Relaxed surfaces of ZnInON (Pca21)

Miller indices refer to the conventional cell with roughly a = 5.9 Å, b = 6.9 Å, c = 5.5 Å. A slab's termination, or an adsorbate's site, needn't be the most stable one. Unless it was free, the lattice is the bulk crystal's, which may come from another functional.

A (010) slab (8 In, 8 N, 8 O and 8 Zn atoms), relaxed in r2SCAN:
32
Lattice="5.4636 0 0 0 5.875 0 0 0 26.4804" pbc="T T F"
O 3.466 0.572 7.236
O 0.734 2.365 7.236
Zn 5.335 0.694 7.5
Zn 2.604 2.244 7.5
In 0.02 3.43 8.898
N 3.363 3.361 8.884
In 2.752 5.382 8.898
N 0.631 5.451 8.884
In 0.025 0.477 10.746
In 2.756 2.461 10.746
N 3.354 0.414 10.765
N 0.622 2.523 10.765
Zn 0.019 3.432 12.4
Zn 2.751 5.38 12.4
O 3.44 3.479 12.494
O 0.708 5.333 12.494
O 3.44 0.542 13.986
O 0.708 2.396 13.986
Zn 0.019 0.494 14.081
Zn 2.751 2.443 14.081
In 0.025 3.414 15.735
N 3.354 3.352 15.715
In 2.756 5.398 15.735
N 0.622 5.461 15.715
N 3.363 0.424 17.597
In 0.02 0.492 17.582
In 2.752 2.445 17.582
N 0.631 2.513 17.597
Zn 5.335 3.631 18.98
Zn 2.604 5.181 18.98
O 3.466 3.51 19.245
O 0.734 5.303 19.245
